Relaxed point defects in Na2NbTaTe4 (Pmmn)

Each is one defect in a periodic cell, named by the atoms that it adds and removes. Nearby atoms may have rearranged, and its site needn't be the most stable one. Unless it was free, the lattice is the bulk crystal's, which may come from another functional.

One interstitial Ta atom (Na16Nb8Ta9Te32, charge -3), loosely relaxed in r2SCAN+rVV10:
65
Lattice="-7.5803 0 6.5664 7.5803 0 6.5664 0 16.0325 0" pbc="T T T"
Na 0.904 0.068 1.531
Na 0.904 7.924 1.534
Nb 0.942 3.994 1.679
Ta 1.187 12.008 1.894
Te -0.947 10.175 2.48
Te -0.945 13.845 2.48
Te 2.767 9.895 2.778
Te 2.764 14.124 2.775
Te -2.833 2.209 3.845
Te 0.943 2.209 3.844
Te -2.832 5.779 3.843
Te 0.945 5.781 3.843
Nb -0.949 12.01 4.503
Nb -4.632 12.01 4.595
Nb 2.746 12.011 4.598
Ta -4.735 3.995 4.888
Ta -0.944 3.995 4.892
Ta 2.845 3.995 4.887
Na -0.946 8.145 4.873
Na -0.944 15.877 4.872
Na -4.746 0 5.059
Na 2.857 -0.001 5.06
Na -4.744 7.987 5.051
Na 2.856 7.988 5.068
Te -2.867 10.293 6.049
Te -6.544 10.355 6.04
Te 4.659 10.354 6.04
Te -6.547 13.665 6.041
Te -2.867 13.728 6.05
Te 4.661 13.666 6.04
Te 0.976 10.297 6.051
Te 0.977 13.726 6.052
Te -0.948 2.238 7.076
Te -4.728 2.26 7.102
Te 2.838 2.259 7.1
Te 6.632 2.251 7.075
Te -4.731 5.731 7.101
Te 2.838 5.727 7.102
Te 6.634 5.738 7.076
Te -0.946 5.752 7.076
Ta -0.948 12.011 7.184
Na 4.777 0.066 8.102
Na 4.776 7.922 8.101
Na -2.806 0.04 8.16
Na 0.911 0.041 8.153
Nb -2.822 3.997 8.25
Nb 0.93 3.994 8.247
Nb 4.747 3.994 8.246
Na -2.805 7.945 8.158
Na 0.914 7.947 8.152
Ta 4.504 12.011 8.457
Ta -3.223 12.01 8.649
Ta 1.333 12.011 8.638
Te 2.921 9.899 9.339
Te -0.944 10.155 9.275
Te -0.944 13.865 9.279
Te 2.922 14.122 9.341
Te -2.832 2.208 10.416
Te 0.943 2.207 10.414
Te -2.831 5.784 10.419
Te 0.942 5.783 10.413
Nb -0.944 12.009 11.329
Ta -0.944 3.995 11.45
Na -0.939 8.147 11.565
Na -0.943 15.878 11.562

One interstitial Ta atom (Na16Nb8Ta9Te32, charge -2, atomic moments summing to 0.8 μB), loosely relaxed in r2SCAN+rVV10:
65
Lattice="-7.5803 0 6.5664 7.5803 0 6.5664 0 16.0325 0" pbc="T T T"
Na 0.906 0.054 1.538
Na 0.901 7.935 1.537
Nb 0.944 3.996 1.646
Ta 1.18 12.009 1.882
Te -0.946 10.179 2.489
Te -0.944 13.841 2.489
Te 2.755 9.903 2.781
Te 2.756 14.115 2.779
Te -2.832 2.222 3.841
Te 0.944 2.222 3.838
Te -2.833 5.766 3.839
Te 0.944 5.767 3.839
Nb -0.946 12.01 4.509
Nb -4.639 12.011 4.599
Nb 2.752 12.01 4.602
Ta -4.735 3.995 4.923
Ta -0.944 3.995 4.924
Ta 2.845 3.994 4.923
Na -0.945 8.149 4.869
Na -0.943 15.871 4.87
Na -4.745 7.991 5.046
Na 2.85 7.991 5.059
Na -4.743 16.028 5.053
Na 2.855 16.029 5.051
Te -6.544 10.349 6.043
Te -2.869 10.299 6.045
Te 0.978 10.3 6.047
Te 4.656 10.348 6.046
Te -6.546 13.672 6.043
Te -2.868 13.722 6.047
Te 0.98 13.721 6.047
Te 4.658 13.674 6.044
Te -4.728 2.247 7.108
Te -0.948 2.225 7.083
Te 2.838 2.244 7.108
Te 6.636 2.24 7.08
Te -4.728 5.745 7.108
Te 2.839 5.741 7.11
Te 6.633 5.749 7.079
Te -0.946 5.764 7.084
Ta -0.947 12.011 7.178
Na 4.785 0.054 8.109
Na 4.781 7.934 8.109
Na -2.81 0.021 8.166
Na 0.909 0.021 8.161
Nb -2.824 3.996 8.217
Nb 0.932 3.994 8.215
Nb 4.747 3.993 8.214
Na -2.806 7.968 8.163
Na 0.914 7.967 8.16
Ta 4.51 12.012 8.448
Ta -3.238 12.008 8.625
Ta 1.348 12.011 8.619
Te 2.932 9.906 9.343
Te -0.944 10.167 9.276
Te -0.947 13.853 9.278
Te 2.932 14.118 9.344
Te -2.833 2.22 10.41
Te 0.945 2.219 10.408
Te -2.833 5.772 10.412
Te 0.942 5.771 10.408
Nb -0.945 12.009 11.335
Ta -0.944 3.994 11.48
Na -0.943 8.15 11.558
Na -0.943 15.877 11.556

One interstitial Nb atom (Na16Nb9Ta8Te32, charge +1), relaxed in r2SCAN+rVV10:
65
Lattice="-7.5803 0 6.5664 7.5803 0 6.5664 0 16.0325 0" pbc="T T T"
Ta 0.984 12.023 1.535
Nb 0.974 4.006 1.619
Na 0.98 0.091 1.682
Na 0.979 7.921 1.683
Te -0.892 10.267 2.7
Te 2.851 10.288 2.724
Te -0.892 13.779 2.7
Te 2.85 13.759 2.724
Te -2.819 2.266 3.807
Te 0.984 2.265 3.831
Te -2.819 5.748 3.809
Te 0.985 5.747 3.831
Na 2.863 0.02 4.926
Na -4.705 0.124 4.852
Na -0.938 0.12 4.852
Ta -4.713 4.006 4.937
Ta -0.926 4.006 4.937
Ta 2.885 4.006 4.939
Na -4.707 7.89 4.854
Na -0.934 7.889 4.855
Na 2.865 7.988 4.922
Nb -4.732 12.021 4.928
Nb -0.911 12.023 4.928
Nb 2.455 12.023 5.151
Te -2.821 10.134 5.824
Te -2.823 13.911 5.823
Te 4.759 10.269 6.05
Te -6.449 10.087 6.084
Te 0.808 10.088 6.081
Te 4.757 13.777 6.05
Te -6.447 13.959 6.083
Te 0.807 13.958 6.082
Te -4.706 2.237 7.103
Te -0.933 2.237 7.102
Te 2.866 2.233 7.1
Te 6.654 2.232 7.102
Te -4.706 5.775 7.102
Te -0.935 5.776 7.102
Te 2.865 5.781 7.099
Te 6.655 5.781 7.1
Ta -2.82 12.023 7.753
Ta 0.956 12.023 8.101
Na -2.819 0.007 8.177
Na 4.758 0.027 8.207
Nb -2.82 4.006 8.2
Nb 0.966 4.007 8.185
Nb 4.76 4.008 8.175
Na -2.826 8.007 8.178
Na 4.759 7.983 8.206
Ta 4.761 12.023 8.223
Na 0.957 0.089 8.252
Na 0.955 7.924 8.251
Te -0.912 10.287 9.292
Te 2.833 10.267 9.265
Te -0.911 13.759 9.292
Te 2.833 13.778 9.267
Te -2.819 2.239 10.393
Te 0.956 2.266 10.398
Te 0.956 5.747 10.399
Te -2.818 5.772 10.393
Nb -2.821 12.024 10.411
Na -0.925 0.02 11.495
Ta -0.943 4.005 11.508
Na -0.924 7.995 11.491
Nb -0.517 12.024 11.72

One interstitial Nb atom (Na16Nb9Ta8Te32, charge -1), relaxed in r2SCAN+rVV10:
65
Lattice="-7.5803 0 6.5664 7.5803 0 6.5664 0 16.0325 0" pbc="T T T"
Nb 0.958 4.007 1.579
Na 1.064 8.071 1.612
Na 1.063 15.964 1.611
Ta 1.365 12.024 1.691
Te -0.872 10.332 2.541
Te -0.874 13.71 2.54
Te 3.136 10.259 2.807
Te 3.137 13.786 2.807
Te -2.845 2.261 3.785
Te 0.97 2.255 3.778
Te -2.846 5.751 3.786
Te 0.972 5.757 3.78
Na -0.95 0.057 4.765
Na -0.949 7.954 4.767
Nb -4.579 12.022 4.85
Nb -0.994 12.022 4.827
Na 2.829 0.035 4.892
Na -4.778 0.06 4.912
Ta -4.743 4.005 4.911
Ta -0.935 4.006 4.883
Ta 2.874 4.005 4.897
Na -4.779 7.951 4.914
Na 2.832 7.977 4.896
Nb 2.53 12.023 5.068
Te -2.806 10.113 5.819
Te -2.806 13.932 5.818
Te 0.792 10.114 5.961
Te -6.468 10.26 6.042
Te -6.471 13.783 6.037
Te 0.793 13.932 5.961
Te 4.535 10.21 6.129
Te 4.536 13.834 6.128
Nb 6.613 12.022 6.7
Te -0.933 5.766 7.05
Te -4.71 2.237 7.085
Te -0.932 2.246 7.05
Te 2.857 2.239 7.071
Te 6.657 2.208 7.069
Te -4.709 5.774 7.084
Te 2.859 5.774 7.069
Te 6.657 5.804 7.066
Ta -2.708 12.022 7.799
Ta 1.036 12.023 8.012
Nb 4.769 4.006 8.144
Na -2.733 8.022 8.128
Na -2.733 16.024 8.125
Na 0.908 0.053 8.167
Nb -2.815 4.006 8.18
Nb 0.957 4.007 8.167
Na 0.908 7.959 8.168
Na 4.744 8.015 8.226
Na 4.744 16.029 8.223
Ta 4.421 12.021 8.35
Te -0.862 10.284 9.16
Te -0.863 13.763 9.162
Te 2.708 10.156 9.323
Te 2.71 13.889 9.322
Te -2.807 2.234 10.376
Te 0.935 2.246 10.374
Te -2.806 5.778 10.376
Te 0.936 5.765 10.376
Nb -2.488 12.022 10.612
Ta -0.94 4.005 11.491
Na -0.948 8.255 11.494
Na -0.951 15.818 11.488

One interstitial Nb atom (Na16Nb9Ta8Te32, charge -3), loosely relaxed in r2SCAN+rVV10:
65
Lattice="-7.5803 0 6.5664 7.5803 0 6.5664 0 16.0325 0" pbc="T T T"
Ta 1.043 11.994 1.271
Nb 0.95 3.977 1.561
Na 0.921 7.965 1.745
Na 0.929 16.019 1.742
Te 2.8 10.289 2.733
Te -0.876 10.352 2.73
Te -0.875 13.634 2.727
Te 2.807 13.704 2.723
Te -2.843 2.244 3.779
Te 0.955 2.252 3.806
Te -2.842 5.712 3.778
Te 0.954 5.703 3.804
Na -4.704 0.031 4.785
Na -0.988 0.03 4.787
Na 2.876 0.002 4.844
Na -4.705 7.926 4.784
Na -0.986 7.924 4.794
Na 2.875 7.95 4.849
Ta -4.731 3.98 4.945
Ta -0.955 3.978 4.948
Ta 2.867 3.979 4.947
Nb -4.945 11.994 5.207
Nb -0.741 11.994 5.208
Nb 2.487 11.992 5.339
Te -2.844 10.111 5.781
Te -2.844 13.878 5.78
Te -6.554 9.879 6.047
Te 0.873 9.879 6.04
Te 4.74 10.122 5.967
Te 4.738 13.861 5.971
Te -6.557 14.108 6.044
Te 0.873 14.108 6.042
Te -4.728 2.183 7.081
Te -0.952 2.18 7.086
Te 2.853 2.178 7.085
Te 6.626 2.18 7.083
Te -4.728 5.774 7.084
Te -0.951 5.774 7.086
Te 2.852 5.776 7.087
Te 6.625 5.776 7.085
Ta -2.839 11.994 7.742
Ta 0.851 11.993 7.832
Ta 4.741 11.989 7.983
Nb -2.84 3.977 8.139
Nb 0.95 3.976 8.128
Nb 4.739 3.977 8.123
Na -2.852 8.106 8.139
Na -2.842 15.873 8.14
Na 4.736 8.127 8.248
Na 4.742 15.858 8.247
Na 0.962 7.974 8.31
Na 0.97 16.011 8.316
Te -0.908 10.285 9.291
Te 2.772 10.352 9.295
Te 2.777 13.63 9.292
Te -0.909 13.703 9.287
Te -2.842 2.228 10.349
Te -2.841 5.729 10.346
Te 0.941 2.252 10.371
Te 0.942 5.704 10.368
Nb -2.839 11.995 10.432
Na -0.981 0.002 11.409
Na -0.974 7.953 11.408
Ta -0.969 3.979 11.512
Nb -0.589 11.992 11.915

One interstitial Nb atom (Na16Nb9Ta8Te32, charge -2, atomic moments summing to 0.7 μB), loosely relaxed in r2SCAN+rVV10:
65
Lattice="-7.5803 0 6.5664 7.5803 0 6.5664 0 16.0325 0" pbc="T T T"
Ta 1.032 11.993 1.282
Nb 0.95 3.978 1.59
Na 0.928 7.963 1.739
Na 0.933 16.022 1.737
Te -0.874 10.344 2.731
Te 2.806 10.287 2.718
Te -0.876 13.642 2.73
Te 2.808 13.7 2.715
Te -2.842 2.234 3.782
Te 0.955 2.242 3.812
Te -2.841 5.722 3.782
Te 0.955 5.714 3.812
Na -4.702 0.028 4.794
Na -0.987 0.027 4.798
Na -4.705 7.928 4.79
Na -0.985 7.927 4.801
Ta -4.729 3.978 4.923
Ta -0.955 3.978 4.926
Ta 2.863 3.979 4.927
Na 2.876 7.969 4.852
Na 2.874 16.018 4.851
Nb -4.944 11.993 5.186
Nb -0.741 11.993 5.187
Nb 2.466 11.993 5.309
Te -2.845 10.114 5.784
Te -2.844 13.871 5.783
Te -6.551 9.887 6.049
Te 0.867 9.888 6.047
Te 4.739 10.146 5.973
Te 4.739 13.84 5.974
Te -6.551 14.099 6.048
Te 0.866 14.098 6.049
Te -4.729 2.194 7.079
Te -0.95 2.193 7.082
Te 2.853 2.189 7.081
Te 6.625 2.191 7.084
Te -4.731 5.764 7.079
Te -0.95 5.763 7.082
Te 2.854 5.768 7.082
Te 6.626 5.765 7.085
Ta -2.839 11.993 7.743
Ta 0.86 11.992 7.847
Ta 4.741 11.992 8.01
Nb 4.738 3.978 8.149
Na -2.85 8.103 8.134
Na -2.842 15.876 8.136
Nb -2.841 3.978 8.157
Nb 0.952 3.978 8.154
Na 4.74 8.122 8.241
Na 4.738 15.864 8.241
Na 0.963 7.967 8.305
Na 0.967 16.018 8.308
Te -0.911 10.283 9.285
Te 2.773 10.345 9.295
Te 2.775 13.64 9.295
Te -0.911 13.702 9.283
Te -2.843 2.22 10.353
Te 0.941 2.243 10.377
Te -2.842 5.736 10.352
Te 0.941 5.713 10.376
Nb -2.841 11.994 10.42
Na -0.978 7.963 11.42
Na -0.98 16.025 11.418
Ta -0.967 3.978 11.494
Nb -0.571 11.993 11.88

One interstitial Te atom (Na16Nb8Ta8Te33, charge +2), loosely relaxed in r2SCAN+rVV10:
65
Lattice="-7.5803 0 6.5664 7.5803 0 6.5664 0 16.0325 0" pbc="T T T"
Ta 0.938 11.967 1.597
Na 1 16.014 1.611
Nb 0.85 4.153 1.73
Na 0.972 8.057 1.669
Te -0.96 10.243 2.732
Te 2.849 10.247 2.733
Te -0.945 13.733 2.701
Te 2.837 13.683 2.719
Te -2.87 2.345 3.842
Te 0.962 2.301 3.838
Te -2.817 5.88 3.852
Te 0.936 5.93 3.891
Te 4.809 2.46 4.292
Na -0.931 0.048 4.56
Ta -4.812 4.175 4.774
Ta -0.902 4.091 4.894
Na -4.735 8.052 4.943
Na 2.859 8.068 4.919
Nb -4.799 11.959 4.929
Nb -0.942 11.992 4.929
Na 2.833 16.013 4.889
Ta 2.736 4.12 5.004
Na -0.984 8.062 4.975
Nb 2.799 11.994 4.957
Na -4.693 16.027 5.039
Te -2.916 13.707 5.938
Te -6.655 10.176 6.033
Te -2.858 10.223 6.009
Te 0.922 10.221 6.017
Te 4.698 10.224 6.025
Te -6.651 13.773 6.028
Te 0.917 13.83 6.022
Te 4.715 13.774 6.019
Te -5.067 2.491 6.859
Te -0.88 2.351 7.055
Te -4.734 5.777 7.132
Te 2.812 5.899 7.139
Te 2.819 2.329 7.156
Te 6.608 2.339 7.202
Te -1.083 5.702 7.169
Te 6.591 5.948 7.176
Na -1.377 15.527 7.357
Nb 0.953 4.11 8.24
Nb 4.703 4.121 8.228
Na -2.863 8.043 8.217
Na 0.875 8.056 8.164
Na 4.698 8.092 8.237
Ta -2.837 11.996 8.166
Ta 0.955 11.995 8.16
Ta 4.726 11.992 8.171
Na 4.747 16.027 8.16
Nb -2.998 3.806 8.324
Na 1.251 0.038 8.359
Te -3.565 0.703 8.657
Te -0.949 10.25 9.296
Te 2.823 10.236 9.281
Te 2.849 13.734 9.307
Te -0.909 13.683 9.386
Te 0.894 2.325 10.389
Te -2.862 5.761 10.416
Te 0.903 5.961 10.368
Na -0.997 15.998 11.435
Na -1.015 8.071 11.483
Ta -0.824 4.178 11.632
Nb -0.954 11.965 11.553

One interstitial Te atom (Na16Nb8Ta8Te33, charge -2), relaxed in r2SCAN+rVV10:
65
Lattice="-7.5803 0 6.5664 7.5803 0 6.5664 0 16.0325 0" pbc="T T T"
Na 1.043 0.008 1.728
Nb 0.988 3.977 1.668
Na 0.872 8 1.794
Ta 0.728 12.083 1.884
Te -1.06 10.186 2.713
Te -1.006 14.002 2.739
Te 2.634 10.265 2.93
Te 2.867 13.802 2.876
Te -2.823 2.223 3.841
Te 0.98 2.202 3.848
Te -2.81 5.757 3.846
Te 0.992 5.737 3.876
Nb -4.639 12.116 4.615
Na -4.776 8.106 4.684
Nb -0.805 12.091 4.776
Na 2.932 0.021 4.927
Na -0.972 0.058 4.949
Ta 2.885 3.943 4.929
Ta -4.698 3.981 4.945
Ta -0.92 3.959 4.933
Na 3.096 8.07 4.897
Na -4.669 16.005 4.895
Na -0.9 8.012 5.029
Nb 2.777 12.096 5.112
Te -2.795 10.284 5.746
Te 4.883 10.39 5.974
Te -2.727 13.799 5.968
Te 4.816 13.887 6.021
Te 0.943 13.973 5.985
Te 0.897 10.313 6.121
Te -6.429 10.413 6.111
Te -6.342 13.8 6.209
Te -4.701 2.201 7.114
Te -0.927 2.21 7.116
Te 2.89 2.231 7.11
Te 6.683 2.235 7.13
Te -4.731 5.729 7.104
Te -0.935 5.715 7.071
Te 2.899 5.729 7.075
Te 6.666 5.736 7.14
Ta -4.265 11.984 7.404
Na -3.564 8.293 7.728
Na 1.16 7.92 8.028
Ta 1.01 12.275 8.114
Na 1.057 0.136 8.167
Na 4.782 0.108 8.162
Nb -2.816 3.973 8.215
Nb 0.976 3.987 8.205
Nb 4.775 3.985 8.224
Na 4.703 8.025 8.169
Ta 4.81 12.113 8.178
Na -2.819 15.928 8.211
Te -1.438 11.365 9.021
Te 2.781 10.334 9.089
Te 2.947 13.974 9.157
Te -1.293 8.634 9.264
Te -0.664 14.234 9.459
Te -2.784 2.194 10.404
Te 0.998 2.244 10.419
Te -2.833 5.699 10.423
Te 0.998 5.744 10.419
Ta -0.912 3.984 11.512
Nb -0.753 12.256 11.593
Na -0.8 0.04 11.674
Na -0.706 8.105 11.953

One interstitial Te atom (Na16Nb8Ta8Te33, charge -4), loosely relaxed in r2SCAN+rVV10:
65
Lattice="-7.5803 0 6.5664 7.5803 0 6.5664 0 16.0325 0" pbc="T T T"
Nb 0.714 4.075 1.272
Ta 1.078 11.999 1.543
Na 1.064 8.012 1.609
Na 1.039 0.003 1.658
Te -0.866 13.682 2.604
Te 2.905 10.218 2.713
Te -0.87 10.29 2.656
Te 2.908 13.804 2.717
Te 1.171 2.433 3.631
Te 1.095 5.694 3.742
Te -2.723 2.396 3.886
Te -2.649 5.608 3.952
Te 4.696 2.273 4.187
Na -1.437 15.761 4.362
Na -0.91 8.108 4.653
Na -4.657 7.878 4.83
Na -4.773 0.177 4.854
Ta -4.881 4.028 4.871
Nb -4.71 12.001 4.947
Nb -0.933 12.01 4.913
Nb 2.865 12.003 4.894
Na 2.765 7.93 5.043
Na 2.583 0.15 5.084
Ta -0.552 3.909 5.385
Ta 2.876 4.1 5.378
Te -6.597 10.207 5.974
Te -2.816 10.208 6.008
Te 0.978 10.246 5.993
Te 4.747 10.216 5.98
Te -6.6 13.81 5.971
Te -2.851 13.787 6.028
Te 0.974 13.753 5.999
Te 4.733 13.801 5.97
Te -0.24 1.121 6.337
Te -0.58 6.384 6.863
Te -4.859 2.218 6.989
Te -4.774 5.846 6.984
Te 6.574 2.038 7.19
Te 6.576 6.09 7.165
Te 2.862 2.241 7.392
Te 2.935 5.987 7.374
Te -1.796 3.538 7.815
Nb 0.936 4.18 8
Na -2.574 0.482 8.149
Nb 4.867 4.066 8.089
Ta 4.768 11.998 8.108
Na 4.679 16.003 8.137
Ta -2.835 12.008 8.158
Ta 0.997 12.006 8.161
Na -2.814 7.781 8.254
Na 4.778 8.101 8.319
Na 1.067 8.156 8.355
Na 1.105 15.937 8.481
Nb -4.314 4.084 9.102
Te -0.931 10.275 9.265
Te 2.906 10.276 9.306
Te 2.921 13.743 9.307
Te -0.932 13.757 9.271
Te 0.759 2.372 10.286
Te 0.827 5.782 10.368
Te -2.81 5.838 10.647
Na -0.929 8.055 11.439
Na -0.961 0.022 11.452
Nb -0.928 12.01 11.49
Ta -0.944 4.057 11.868

One interstitial Te atom (Na16Nb8Ta8Te33, charge -1, atomic moments summing to 0.8 μB), loosely relaxed in r2SCAN+rVV10:
65
Lattice="-7.5803 0 6.5664 7.5803 0 6.5664 0 16.0325 0" pbc="T T T"
Na 1.041 0.026 1.732
Nb 0.989 3.976 1.673
Na 0.864 7.975 1.79
Ta 0.738 12.084 1.872
Te -1.069 10.196 2.69
Te -1.019 13.987 2.721
Te 2.627 10.266 2.93
Te 2.861 13.793 2.875
Te -2.818 2.226 3.838
Te -2.805 5.756 3.844
Te 0.985 2.208 3.856
Te 0.994 5.738 3.878
Nb -4.61 12.109 4.606
Na -4.773 8.062 4.694
Nb -0.845 12.084 4.768
Na -4.662 0.01 4.906
Na 2.918 0.04 4.927
Na -0.971 0.079 4.945
Ta -4.692 3.982 4.945
Ta -0.918 3.962 4.935
Ta 2.893 3.952 4.929
Na 3.086 8.041 4.886
Na -0.9 7.986 5.025
Nb 2.75 12.09 5.111
Te -2.795 10.262 5.742
Te 4.873 10.386 5.956
Te -2.728 13.81 5.965
Te 4.8 13.888 6.003
Te 0.916 13.962 5.992
Te 0.875 10.326 6.13
Te -6.409 10.407 6.107
Te -6.313 13.807 6.212
Te -4.699 2.207 7.119
Te -0.927 2.215 7.118
Te 2.891 2.237 7.106
Te 6.688 2.237 7.133
Te -4.734 5.725 7.106
Te -0.937 5.713 7.074
Te 2.903 5.729 7.078
Te 6.671 5.733 7.143
Ta -4.241 11.978 7.403
Na -3.579 8.271 7.734
Na 1.137 7.886 8.027
Na 4.788 0.13 8.148
Na 1.054 0.16 8.164
Nb -2.814 3.975 8.219
Nb 0.978 3.989 8.205
Nb 4.779 3.985 8.224
Na 4.709 7.995 8.163
Ta 4.767 12.108 8.166
Ta 1.049 12.284 8.153
Na -2.81 15.949 8.225
Te -1.44 11.379 9.034
Te 2.769 10.304 9.102
Te 2.96 13.999 9.168
Te -1.31 8.663 9.259
Te -0.642 14.234 9.476
Te -2.784 2.198 10.407
Te 1.004 2.246 10.417
Te -2.818 5.704 10.422
Te 1 5.74 10.421
Ta -0.907 3.982 11.514
Nb -0.723 12.265 11.614
Na -0.801 0.073 11.667
Na -0.706 8.073 11.933

One interstitial Te atom (Na16Nb8Ta8Te33, charge -3, atomic moments summing to 0.6 μB), loosely relaxed in r2SCAN+rVV10:
65
Lattice="-7.5803 0 6.5664 7.5803 0 6.5664 0 16.0325 0" pbc="T T T"
Nb 0.732 4.09 1.307
Na 1.053 8.009 1.61
Ta 1.074 11.998 1.554
Na 1.029 0.001 1.663
Te -0.869 13.685 2.601
Te 2.901 10.214 2.713
Te -0.873 10.289 2.66
Te 2.908 13.804 2.714
Te 1.219 2.44 3.633
Te 1.114 5.703 3.758
Te -2.739 2.4 3.896
Te -2.646 5.619 3.969
Te 4.711 2.274 4.178
Na -1.514 15.754 4.33
Na -0.89 8.117 4.679
Na -4.654 7.909 4.844
Na -4.779 0.152 4.871
Ta -4.87 4.042 4.872
Nb -4.708 11.999 4.937
Nb -0.936 12.01 4.907
Nb 2.865 12.001 4.89
Na 2.776 7.96 5.032
Na 2.605 0.116 5.057
Ta -0.541 3.892 5.367
Ta 2.904 4.114 5.381
Te -6.598 10.215 5.977
Te -2.816 10.21 6.008
Te 4.747 10.222 5.986
Te 0.974 10.25 5.994
Te 0.971 13.744 6.004
Te -6.599 13.8 5.975
Te -2.855 13.779 6.033
Te 4.735 13.795 5.972
Te -0.221 1.088 6.258
Te -0.603 6.332 6.868
Te -4.866 2.235 7
Te -4.769 5.847 6.996
Te 6.557 2.089 7.211
Te 6.563 6.06 7.177
Te 2.843 2.241 7.372
Te 2.929 6.011 7.365
Te -1.758 3.465 7.815
Nb 0.968 4.194 8.019
Na -2.562 0.414 8.101
Nb 4.819 4.078 8.122
Ta 4.762 11.997 8.119
Na 4.66 16 8.104
Na -2.802 7.809 8.241
Ta -2.833 12.002 8.165
Ta 0.994 12.003 8.17
Na 4.787 8.106 8.334
Na 1.039 8.162 8.331
Na 1.076 15.946 8.471
Nb -4.29 4.095 9.103
Te -0.933 10.267 9.269
Te 2.902 10.268 9.305
Te -0.932 13.758 9.27
Te 2.914 13.751 9.304
Te 0.779 2.374 10.304
Te 0.831 5.802 10.379
Te -2.804 5.865 10.638
Na -0.956 0.013 11.473
Na -0.931 8.069 11.462
Nb -0.929 12.01 11.483
Ta -0.961 4.064 11.832

Na in place of one Ta atom (Na17Nb8Ta7Te32, charge -2, atomic moments summing to 1.6 μB), relaxed in r2SCAN+rVV10:
64
Lattice="-7.5803 0 6.5664 7.5803 0 6.5664 0 16.0325 0" pbc="T T T"
Na 0.943 8.236 1.649
Na 0.947 12.024 1.631
Na 0.943 15.81 1.65
Nb 0.944 4.008 1.654
Te -1.088 10.236 2.822
Te 2.978 10.233 2.826
Te -1.088 13.812 2.822
Te 2.978 13.815 2.825
Te 0.947 2.224 3.838
Te -2.851 2.255 3.843
Te -2.85 5.762 3.842
Te 0.946 5.792 3.837
Nb -4.739 12.024 4.722
Ta -0.938 4.008 4.928
Ta 2.83 4.008 4.93
Na -4.764 8.044 4.897
Na -1.009 8.089 4.938
Na 2.897 8.088 4.95
Na -4.764 16.004 4.897
Na -1.009 15.959 4.937
Na 2.897 15.96 4.95
Ta -4.75 4.009 4.955
Nb -1.067 12.024 5.024
Nb 2.955 12.024 5.024
Te -6.63 10.208 5.87
Te -6.63 13.84 5.87
Te 0.944 10.27 5.979
Te 0.944 13.779 5.98
Te -2.948 10.275 6.092
Te 4.839 10.275 6.088
Te -2.948 13.773 6.093
Te 4.84 13.773 6.089
Te -4.76 2.225 7.116
Te -0.962 2.237 7.093
Te 2.852 2.238 7.097
Te 6.648 2.225 7.117
Te -4.759 5.79 7.117
Te -0.962 5.778 7.094
Te 2.852 5.778 7.098
Te 6.648 5.791 7.119
Na 0.942 0.029 8.144
Na 0.942 7.988 8.143
Nb -2.859 4.007 8.2
Nb 0.944 4.007 8.188
Nb 4.75 4.008 8.199
Na -2.877 8.021 8.233
Na 4.763 8.024 8.233
Ta 0.942 12.024 8.175
Na -2.877 16.028 8.234
Na 4.764 16.025 8.233
Ta -2.714 12.024 8.281
Ta 4.602 12.024 8.277
Te -0.891 10.176 9.219
Te 2.778 10.178 9.216
Te -0.891 13.871 9.219
Te 2.778 13.87 9.215
Te -2.837 2.254 10.413
Te 0.947 2.254 10.393
Te -2.837 5.762 10.411
Te 0.947 5.762 10.392
Nb -0.945 12.024 11.291
Ta -0.937 4.009 11.522
Na -0.913 8.045 11.47
Na -0.913 16.003 11.47

Na in place of one Ta atom (Na17Nb8Ta7Te32, charge -4), relaxed in r2SCAN+rVV10:
64
Lattice="-7.5803 0 6.5664 7.5803 0 6.5664 0 16.0325 0" pbc="T T T"
Nb 0.942 4.007 1.689
Na 0.946 8.255 1.655
Na 0.954 12.023 1.673
Na 0.945 15.794 1.656
Te -1.083 10.219 2.825
Te 2.981 10.212 2.826
Te -1.084 13.829 2.823
Te 2.981 13.835 2.823
Te 0.942 5.802 3.849
Te -2.855 2.242 3.859
Te 0.942 2.214 3.851
Te -2.855 5.774 3.856
Nb -4.718 12.025 4.746
Ta -4.752 4.009 4.943
Ta -0.941 4.009 4.912
Ta 2.826 4.009 4.915
Na -4.771 8.083 4.912
Na -4.77 15.965 4.911
Na -1.003 8.114 4.958
Na 2.896 8.104 4.96
Nb -1.062 12.025 5.034
Nb 2.954 12.025 5.03
Na -1.003 15.933 4.959
Na 2.896 15.942 4.958
Te -6.636 10.218 5.896
Te -6.636 13.83 5.897
Te 0.948 10.275 5.994
Te 0.948 13.774 5.996
Te -2.932 10.27 6.086
Te 4.821 10.27 6.084
Te -2.932 13.778 6.089
Te 4.821 13.779 6.086
Te -4.759 2.232 7.12
Te -0.959 2.245 7.098
Te 2.852 2.244 7.103
Te 6.645 2.23 7.122
Te -4.759 5.784 7.123
Te -0.959 5.77 7.101
Te 2.852 5.771 7.106
Te 6.645 5.785 7.125
Na 0.945 0.009 8.156
Nb -2.861 4.006 8.232
Nb 0.946 4.006 8.222
Nb 4.751 4.006 8.236
Na -2.862 8.03 8.231
Na 0.946 8.008 8.154
Na 4.757 8.04 8.237
Ta 0.943 12.023 8.205
Na -2.866 16.019 8.232
Na 4.757 16.01 8.238
Ta -2.708 12.022 8.256
Ta 4.599 12.023 8.254
Te -0.898 10.185 9.234
Te 2.787 10.189 9.235
Te -0.9 13.862 9.231
Te 2.786 13.859 9.233
Te -2.836 2.246 10.425
Te 0.945 2.244 10.409
Te -2.836 5.77 10.422
Te 0.945 5.773 10.406
Nb -0.972 12.025 11.311
Ta -0.937 4.009 11.511
Na -0.921 8.08 11.478
Na -0.921 15.968 11.476
